Relaxed crystal structures

MgZn2Te3 (Cc), relaxed in HSEsol:
{"group": "Cc", "cell": {"a": 7.574, "b": 13.151, "c": 7.554, "beta": 109.23}, "sites": [["Mg", "4a", 0, 0.0854, 0], ["Zn", "4a", 0.0004, 0.2535, 0.499], ["Zn", "4a", 0.0009, 0.417, -0.0007], ["Te", "4a", 0.3679, 0.4094, 0.1139], ["Te", "4a", 0.37, 0.2423, 0.6283], ["Te", "4a", 0.3876, 0.082, 0.1293]]}

Mg3Zn8SnTe12 (P1), relaxed in HSEsol:
{"group": "P1", "cell": {"a": 7.705, "b": 13.362, "c": 7.479, "alpha": 89.77, "beta": 109.89, "gamma": 90.25}, "sites": [["Sn", "1a", 1.0356, 0.0886, 1.0631], ["Mg", "1a", 0.0004, 0.9149, 0.508], ["Mg", "1a", 0.5, 0.5842, 0.0005], ["Mg", "1a", 0.5009, 0.4156, 0.5004], ["Zn", "1a", -0.0021, 0.2569, 0.5051], ["Zn", "1a", 0.0036, 0.741, 1], ["Zn", "1a", 0.5011, 0.7525, 0.4972], ["Zn", "1a", 0.4944, 0.2526, 0.9891], ["Zn", "1a", 0.0012, 0.4246, 1.0035], ["Zn", "1a", 0.002, 0.5841, 0.5019], ["Zn", "1a", 0.5041, 0.9087, 0.9907], ["Zn", "1a", 0.5184, 0.083, 0.5088], ["Te", "1a", 0.3611, 0.4105, 0.109], ["Te", "1a", 0.3665, 0.5905, 0.6093], ["Te", "1a", 0.8626, 0.8934, 0.1169], ["Te", "1a", 0.8857, 0.0922, 0.6415], ["Te", "1a", 0.3665, 0.2414, 0.6157], ["Te", "1a", 0.3673, 0.7549, 0.1219], ["Te", "1a", 0.8687, 0.7417, 0.6263], ["Te", "1a", 0.853, 0.2775, 0.132], ["Te", "1a", 0.4512, 0.0799, 0.138], ["Te", "1a", 0.387, 0.918, 0.6182], ["Te", "1a", 0.8836, 0.5834, 0.1291], ["Te", "1a", 0.8863, 0.4206, 0.6307]]}

Mg3Zn8SiTe12 (P1), relaxed in HSEsol:
{"group": "P1", "cell": {"a": 7.734, "b": 13.015, "c": 7.481, "alpha": 89.71, "beta": 110.39, "gamma": 92.71}, "sites": [["Si", "1a", 0.0309, 0.1136, 0.0295], ["Mg", "1a", 0.0157, 0.9288, 0.516], ["Mg", "1a", 0.5, 0.5808, 0.0019], ["Mg", "1a", 0.4914, 0.4146, 0.4946], ["Zn", "1a", -0.0176, 0.2588, 0.4919], ["Zn", "1a", 0.0228, 0.7588, 1.0012], ["Zn", "1a", 0.5092, 0.7527, 0.5016], ["Zn", "1a", 0.4633, 0.2453, 0.9872], ["Zn", "1a", -0.0204, 0.4244, 0.9989], ["Zn", "1a", 0.0014, 0.5899, 0.4993], ["Zn", "1a", 0.543, 0.9152, 1.0066], ["Zn", "1a", 0.5005, 0.0829, 0.5012], ["Te", "1a", 0.3386, 0.4064, 0.1043], ["Te", "1a", 0.3646, 0.5889, 0.6111], ["Te", "1a", 0.9062, 0.9287, 0.1167], ["Te", "1a", 0.8696, 0.0958, 0.6448], ["Te", "1a", 0.3482, 0.239, 0.6111], ["Te", "1a", 0.3878, 0.7566, 0.128], ["Te", "1a", 0.8757, 0.7501, 0.6262], ["Te", "1a", 0.8233, 0.2676, 0.1182], ["Te", "1a", 0.4099, 0.0678, 0.1293], ["Te", "1a", 0.397, 0.9141, 0.6341], ["Te", "1a", 0.8845, 0.5944, 0.1251], ["Te", "1a", 0.8752, 0.4231, 0.6233]]}

Mg3Zn8InTe12 (P1), relaxed in HSEsol:
{"group": "P1", "cell": {"a": 11.588, "b": 11.564, "c": 14.453, "alpha": 120.23, "beta": 120.43, "gamma": 69.52}, "sites": [["In", "1a", 0.8979, 0.0614, 0.0999], ["In", "1a", 0.415, 0.5856, 0.502], ["Mg", "1a", 0.662, 0.8346, 0.2486], ["Mg", "1a", 0.1676, 0.3386, 0.7596], ["Mg", "1a", 0.9597, 0.7905, 0.1191], ["Mg", "1a", 0.7143, 0.5354, 0.3745], ["Mg", "1a", 0.4602, 0.2908, 0.6313], ["Mg", "1a", 0.191, 0.0446, 0.8754], ["Zn", "1a", 0.61, 0.129, 0.1169], ["Zn", "1a", 0.3689, 0.8842, 0.3773], ["Zn", "1a", 0.1234, 0.6301, 0.6314], ["Zn", "1a", 0.8755, 0.3615, 0.8736], ["Zn", "1a", 0.005, 0.5028, 0.25], ["Zn", "1a", 0.7608, 0.2426, 0.4999], ["Zn", "1a", 0.4937, 0.9991, 0.7438], ["Zn", "1a", 0.2554, 0.7442, -0.0017], ["Zn", "1a", 0.5846, 0.4186, 0.0001], ["Zn", "1a", 0.335, 0.1688, 0.2525], ["Zn", "1a", 0.0817, 0.9259, 0.5039], ["Zn", "1a", 0.8382, 0.6522, 0.74], ["Zn", "1a", 0.2868, 0.4572, 0.1248], ["Zn", "1a", 0.048, 0.2154, 0.3831], ["Zn", "1a", 0.8008, 0.9682, 0.6393], ["Zn", "1a", 0.5407, 0.7067, 0.8755], ["Te", "1a", 0.7472, 0.5649, 0.2122], ["Te", "1a", 0.5007, 0.3138, 0.4665], ["Te", "1a", 0.2408, 0.0662, 0.7156], ["Te", "1a", -0.0009, 0.7942, 0.9467], ["Te", "1a", 0.4399, 0.6211, 0.3368], ["Te", "1a", 0.1922, 0.3745, 0.5963], ["Te", "1a", 0.9312, 0.1163, 0.8564], ["Te", "1a", 0.6867, 0.8704, 0.0844], ["Te", "1a", 0.784, 0.2663, 0.338], ["Te", "1a", 0.5359, 0.0196, 0.5904], ["Te", "1a", 0.2861, 0.7744, 0.8429], ["Te", "1a", 0.0318, 0.522, 0.0894], ["Te", "1a", 0.3931, 0.9109, 0.2168], ["Te", "1a", 0.1451, 0.6658, 0.4709], ["Te", "1a", 0.8958, 0.4011, 0.7157], ["Te", "1a", 0.6288, 0.1626, 0.9571], ["Te", "1a", 0.0919, 0.2602, 0.2417], ["Te", "1a", 0.8266, 0.9898, 0.4756], ["Te", "1a", 0.5824, 0.7437, 0.7265], ["Te", "1a", 0.3348, 0.4959, 0.9831], ["Te", "1a", 0.1168, 0.9556, 0.3513], ["Te", "1a", 0.8673, 0.7045, 0.5964], ["Te", "1a", 0.6212, 0.4547, 0.8516], ["Te", "1a", 0.3618, 0.2045, 0.1001]]}

TlMg3Zn8Te12 (P1), relaxed in HSEsol:
{"group": "P1", "cell": {"a": 11.6, "b": 11.582, "c": 14.44, "alpha": 120.1, "beta": 120.31, "gamma": 69.65}, "sites": [["Tl", "1a", 0.8985, 0.0629, 0.0994], ["Tl", "1a", 0.4151, 0.5862, 0.5035], ["Mg", "1a", 0.6625, 0.8345, 0.2484], ["Mg", "1a", 0.1676, 0.3386, 0.7613], ["Mg", "1a", 0.9619, 0.7824, 0.118], ["Mg", "1a", 0.7145, 0.5357, 0.3745], ["Mg", "1a", 0.4604, 0.2906, 0.6322], ["Mg", "1a", 0.1897, 0.0443, 0.8751], ["Zn", "1a", 0.6076, 0.1308, 0.1162], ["Zn", "1a", 0.3677, 0.8843, 0.3758], ["Zn", "1a", 0.1229, 0.6313, 0.6326], ["Zn", "1a", 0.8743, 0.3592, 0.8727], ["Zn", "1a", 0.0048, 0.5028, 0.2518], ["Zn", "1a", 0.7621, 0.2414, 0.4995], ["Zn", "1a", 0.4906, 0.9999, 0.7431], ["Zn", "1a", 0.2559, 0.7439, 0.9985], ["Zn", "1a", 0.5836, 0.4191, -0.0002], ["Zn", "1a", 0.3373, 0.1689, 0.2543], ["Zn", "1a", 0.079, 0.9268, 0.502], ["Zn", "1a", 0.8386, 0.6507, 0.741], ["Zn", "1a", 0.2877, 0.4565, 0.1248], ["Zn", "1a", 0.0501, 0.2185, 0.3867], ["Zn", "1a", 0.7994, 0.9673, 0.6397], ["Zn", "1a", 0.5421, 0.7082, 0.8775], ["Te", "1a", 0.7468, 0.565, 0.2116], ["Te", "1a", 0.5041, 0.3101, 0.4674], ["Te", "1a", 0.2377, 0.0656, 0.7137], ["Te", "1a", 0.0011, 0.7881, 0.9472], ["Te", "1a", 0.4399, 0.6219, 0.3344], ["Te", "1a", 0.1932, 0.3764, 0.5993], ["Te", "1a", 0.93, 0.1149, 0.8566], ["Te", "1a", 0.6897, 0.8724, 0.0858], ["Te", "1a", 0.7846, 0.2666, 0.3376], ["Te", "1a", 0.5341, 0.0191, 0.5894], ["Te", "1a", 0.2869, 0.775, 0.8437], ["Te", "1a", 0.0328, 0.517, 0.0892], ["Te", "1a", 0.3937, 0.9107, 0.216], ["Te", "1a", 0.1408, 0.6687, 0.4712], ["Te", "1a", 0.8957, 0.3996, 0.7154], ["Te", "1a", 0.6215, 0.1648, 0.9548], ["Te", "1a", 0.0984, 0.2648, 0.2493], ["Te", "1a", 0.8253, 0.9894, 0.4755], ["Te", "1a", 0.5852, 0.7474, 0.7308], ["Te", "1a", 0.3348, 0.4966, 0.9834], ["Te", "1a", 0.1148, 0.9561, 0.3489], ["Te", "1a", 0.8668, 0.704, 0.5972], ["Te", "1a", 0.6211, 0.4558, 0.852], ["Te", "1a", 0.3609, 0.2042, 0.1]]}

Tl2Mg7Zn15Te24 (P1), relaxed in HSEsol:
{"group": "P1", "cell": {"a": 11.595, "b": 11.607, "c": 14.516, "alpha": 120.28, "beta": 120.14, "gamma": 69.81}, "sites": [["Tl", "1a", 0.2275, 0.7331, 0.1088], ["Tl", "1a", 0.4614, 0.2937, 0.6294], ["Mg", "1a", 0.914, 0.0907, -0.0005], ["Mg", "1a", 0.4045, 0.5964, 0.4981], ["Mg", "1a", 0.675, 0.8346, 0.2553], ["Mg", "1a", 0.1609, 0.3272, 0.7459], ["Mg", "1a", 0.9484, 0.7927, 0.1151], ["Mg", "1a", 0.7087, 0.5383, 0.3718], ["Mg", "1a", 0.2155, 0.0244, 0.8745], ["Zn", "1a", 0.6235, 0.125, 0.1286], ["Zn", "1a", 0.3792, 0.8872, 0.3875], ["Zn", "1a", 0.1266, 0.6409, 0.6317], ["Zn", "1a", 0.8763, 0.3783, 0.8734], ["Zn", "1a", 0.001, 0.495, 0.2451], ["Zn", "1a", 0.7589, 0.2468, 0.5029], ["Zn", "1a", 0.5042, 1.0014, 0.7616], ["Zn", "1a", 0.586, 0.4092, 0.0001], ["Zn", "1a", 0.3349, 0.1757, 0.2586], ["Zn", "1a", 0.0867, 0.917, 0.5012], ["Zn", "1a", 0.8178, 0.6695, 0.7391], ["Zn", "1a", 0.2963, 0.4418, 0.118], ["Zn", "1a", 0.0425, 0.2039, 0.3722], ["Zn", "1a", 0.8014, 0.9594, 0.6294], ["Zn", "1a", 0.5226, 0.7162, 0.8698], ["Te", "1a", 0.7448, 0.5622, 0.2083], ["Te", "1a", 0.4992, 0.3279, 0.4665], ["Te", "1a", 0.2455, 0.0609, 0.7125], ["Te", "1a", 0.9619, 0.8247, 0.9443], ["Te", "1a", 0.4388, 0.6194, 0.3336], ["Te", "1a", 0.1833, 0.3731, 0.5847], ["Te", "1a", 0.945, 0.1233, 0.838], ["Te", "1a", 0.6823, 0.8669, 0.0838], ["Te", "1a", 0.7862, 0.27, 0.3427], ["Te", "1a", 0.5438, 0.0214, 0.6046], ["Te", "1a", 0.2781, 0.7623, 0.8486], ["Te", "1a", 0.0361, 0.5206, 0.0894], ["Te", "1a", 0.4247, 0.9366, 0.2521], ["Te", "1a", 0.1376, 0.6594, 0.4612], ["Te", "1a", 0.8931, 0.4149, 0.715], ["Te", "1a", 0.6503, 0.1587, 0.9733], ["Te", "1a", 0.08, 0.2441, 0.2262], ["Te", "1a", 0.8348, 0.9957, 0.4795], ["Te", "1a", 0.5684, 0.7445, 0.7213], ["Te", "1a", 0.3353, 0.4645, 0.9642], ["Te", "1a", 0.1183, 0.952, 0.3488], ["Te", "1a", 0.8659, 0.7029, 0.5949], ["Te", "1a", 0.6233, 0.4604, 0.8573], ["Te", "1a", 0.3702, 0.1955, 0.1026]]}

Mg3Zn8GaTe12 (P1), relaxed in HSEsol:
{"group": "P1", "cell": {"a": 11.535, "b": 11.518, "c": 14.425, "alpha": 120.48, "beta": 120.63, "gamma": 69.33}, "sites": [["Ga", "1a", 0.8933, 0.0581, 0.1084], ["Ga", "1a", 0.4147, 0.5867, 0.5015], ["Mg", "1a", 0.6627, 0.8347, 0.2474], ["Mg", "1a", 0.1683, 0.3389, 0.7599], ["Mg", "1a", 0.9591, 0.7897, 0.118], ["Mg", "1a", 0.7122, 0.5365, 0.3757], ["Mg", "1a", 0.4597, 0.2929, 0.6293], ["Mg", "1a", 0.1909, 0.0444, 0.874], ["Zn", "1a", 0.6095, 0.1285, 0.116], ["Zn", "1a", 0.3697, 0.8827, 0.3789], ["Zn", "1a", 0.1258, 0.6292, 0.6299], ["Zn", "1a", 0.8755, 0.3624, 0.8727], ["Zn", "1a", 0.0067, 0.4972, 0.2498], ["Zn", "1a", 0.7576, 0.2471, 0.5002], ["Zn", "1a", 0.4984, 0.9983, 0.7455], ["Zn", "1a", 0.2508, 0.7469, 0.9998], ["Zn", "1a", 0.5871, 0.4152, 0.0014], ["Zn", "1a", 0.3301, 0.1702, 0.2524], ["Zn", "1a", 0.0845, 0.9231, 0.5033], ["Zn", "1a", 0.8372, 0.6582, 0.7422], ["Zn", "1a", 0.2874, 0.4571, 0.1274], ["Zn", "1a", 0.0464, 0.2145, 0.3808], ["Zn", "1a", 0.8016, 0.9686, 0.6376], ["Zn", "1a", 0.5381, 0.7043, 0.8714], ["Te", "1a", 0.7482, 0.5654, 0.2147], ["Te", "1a", 0.4937, 0.3273, 0.4662], ["Te", "1a", 0.244, 0.0659, 0.7163], ["Te", "1a", 0.9923, 0.811, 0.951], ["Te", "1a", 0.4381, 0.6199, 0.3448], ["Te", "1a", 0.1913, 0.3731, 0.5948], ["Te", "1a", 0.9312, 0.1171, 0.8552], ["Te", "1a", 0.6855, 0.8687, 0.0813], ["Te", "1a", 0.7826, 0.2664, 0.3374], ["Te", "1a", 0.5369, 0.0215, 0.5911], ["Te", "1a", 0.2847, 0.7742, 0.8439], ["Te", "1a", 0.0313, 0.5218, 0.0901], ["Te", "1a", 0.3942, 0.9113, 0.2194], ["Te", "1a", 0.157, 0.6596, 0.4709], ["Te", "1a", 0.8958, 0.4056, 0.7171], ["Te", "1a", 0.643, 0.1569, 0.9612], ["Te", "1a", 0.0798, 0.2476, 0.2285], ["Te", "1a", 0.8275, 0.9919, 0.4751], ["Te", "1a", 0.574, 0.7364, 0.7157], ["Te", "1a", 0.3353, 0.4968, 0.986], ["Te", "1a", 0.116, 0.9547, 0.3502], ["Te", "1a", 0.8691, 0.7053, 0.5966], ["Te", "1a", 0.6208, 0.4537, 0.8522], ["Te", "1a", 0.3614, 0.2032, 0.1002]]}

Mg6Zn16InGaTe24 (P1), no spin, relaxed in HSEsol:
{"group": "P1", "cell": {"a": 11.561, "b": 11.548, "c": 14.461, "alpha": 120.46, "beta": 120.6, "gamma": 69.43}, "sites": [["Ga", "1a", 0.8931, 0.0589, 0.1097], ["In", "1a", 0.4146, 0.5855, 0.5019], ["Mg", "1a", 0.6631, 0.8359, 0.2494], ["Mg", "1a", 0.1659, 0.3363, 0.7564], ["Mg", "1a", 0.9597, 0.7882, 0.1189], ["Mg", "1a", 0.7141, 0.5363, 0.3755], ["Mg", "1a", 0.4602, 0.2897, 0.6307], ["Mg", "1a", 0.1909, 0.0442, 0.8739], ["Zn", "1a", 0.6102, 0.1293, 0.1173], ["Zn", "1a", 0.3691, 0.8837, 0.3777], ["Zn", "1a", 0.1229, 0.6299, 0.6311], ["Zn", "1a", 0.8748, 0.3617, 0.8724], ["Zn", "1a", 0.003, 0.4958, 0.2473], ["Zn", "1a", 0.759, 0.2453, 0.5006], ["Zn", "1a", 0.4995, 1.0004, 0.7487], ["Zn", "1a", 0.2511, 0.7457, 0.9991], ["Zn", "1a", 0.5847, 0.4158, 0.0006], ["Zn", "1a", 0.3288, 0.1669, 0.2493], ["Zn", "1a", 0.083, 0.9239, 0.503], ["Zn", "1a", 0.8396, 0.6595, 0.7467], ["Zn", "1a", 0.2863, 0.4558, 0.1235], ["Zn", "1a", 0.0466, 0.2142, 0.3807], ["Zn", "1a", 0.8011, 0.968, 0.6382], ["Zn", "1a", 0.5394, 0.7058, 0.876], ["Te", "1a", 0.7458, 0.5658, 0.213], ["Te", "1a", 0.4969, 0.3127, 0.4643], ["Te", "1a", 0.244, 0.0648, 0.7159], ["Te", "1a", 0.9946, 0.8121, 0.9543], ["Te", "1a", 0.4393, 0.6205, 0.3367], ["Te", "1a", 0.1913, 0.3733, 0.5942], ["Te", "1a", 0.9314, 0.1169, 0.855], ["Te", "1a", 0.6871, 0.8705, 0.0847], ["Te", "1a", 0.7832, 0.267, 0.3386], ["Te", "1a", 0.5367, 0.0191, 0.5916], ["Te", "1a", 0.2846, 0.7742, 0.844], ["Te", "1a", 0.0313, 0.5204, 0.0896], ["Te", "1a", 0.394, 0.9099, 0.2176], ["Te", "1a", 0.1435, 0.6624, 0.4687], ["Te", "1a", 0.8949, 0.4057, 0.7172], ["Te", "1a", 0.6431, 0.1594, 0.9632], ["Te", "1a", 0.08, 0.2477, 0.2287], ["Te", "1a", 0.8279, 0.9918, 0.4766], ["Te", "1a", 0.5815, 0.7436, 0.7277], ["Te", "1a", 0.3323, 0.4947, 0.9813], ["Te", "1a", 0.116, 0.9549, 0.3504], ["Te", "1a", 0.8673, 0.7052, 0.5985], ["Te", "1a", 0.6205, 0.4538, 0.8524], ["Te", "1a", 0.3614, 0.2033, 0.0997]]}

Mg3Zn8AlTe12 (P1), relaxed in HSEsol:
{"group": "P1", "cell": {"a": 11.537, "b": 11.511, "c": 14.452, "alpha": 120.58, "beta": 120.69, "gamma": 69.25}, "sites": [["Al", "1a", 0.8953, 0.0594, 0.1036], ["Al", "1a", 0.4144, 0.5857, 0.5007], ["Mg", "1a", 0.6624, 0.835, 0.2484], ["Mg", "1a", 0.1683, 0.3389, 0.7583], ["Mg", "1a", 0.9565, 0.7996, 0.1211], ["Mg", "1a", 0.7117, 0.5363, 0.3754], ["Mg", "1a", 0.4585, 0.2927, 0.6285], ["Mg", "1a", 0.1926, 0.0447, 0.8751], ["Zn", "1a", 0.6136, 0.1265, 0.1177], ["Zn", "1a", 0.371, 0.8827, 0.3802], ["Zn", "1a", 0.1249, 0.6277, 0.6289], ["Zn", "1a", 0.8767, 0.3646, 0.8741], ["Zn", "1a", 0.0063, 0.4988, 0.248], ["Zn", "1a", 0.7577, 0.2475, 0.5011], ["Zn", "1a", 0.5002, 0.9973, 0.7455], ["Zn", "1a", 0.2516, 0.7469, 0.9995], ["Zn", "1a", 0.5875, 0.4161, 0.0014], ["Zn", "1a", 0.3301, 0.1692, 0.2504], ["Zn", "1a", 0.0866, 0.9232, 0.5061], ["Zn", "1a", 0.837, 0.6586, 0.7412], ["Zn", "1a", 0.2862, 0.4577, 0.1266], ["Zn", "1a", 0.0434, 0.2099, 0.3763], ["Zn", "1a", 0.8029, 0.9699, 0.6384], ["Zn", "1a", 0.5372, 0.7033, 0.8708], ["Te", "1a", 0.7484, 0.5651, 0.2149], ["Te", "1a", 0.4929, 0.3264, 0.4655], ["Te", "1a", 0.2465, 0.0666, 0.7187], ["Te", "1a", 0.992, 0.8126, 0.9505], ["Te", "1a", 0.438, 0.6194, 0.3448], ["Te", "1a", 0.1894, 0.3708, 0.5915], ["Te", "1a", 0.9326, 0.1186, 0.8561], ["Te", "1a", 0.6829, 0.8671, 0.081], ["Te", "1a", 0.7822, 0.2664, 0.3382], ["Te", "1a", 0.5385, 0.0218, 0.5921], ["Te", "1a", 0.2838, 0.7734, 0.8428], ["Te", "1a", 0.0302, 0.5272, 0.0903], ["Te", "1a", 0.3936, 0.9112, 0.2198], ["Te", "1a", 0.157, 0.6586, 0.4707], ["Te", "1a", 0.8962, 0.4064, 0.7177], ["Te", "1a", 0.646, 0.1563, 0.9625], ["Te", "1a", 0.0782, 0.2472, 0.226], ["Te", "1a", 0.8287, 0.9921, 0.476], ["Te", "1a", 0.5739, 0.7352, 0.7152], ["Te", "1a", 0.3351, 0.4961, 0.9851], ["Te", "1a", 0.1187, 0.954, 0.3536], ["Te", "1a", 0.8685, 0.7058, 0.5961], ["Te", "1a", 0.6208, 0.4525, 0.8514], ["Te", "1a", 0.3632, 0.2037, 0.1004]]}
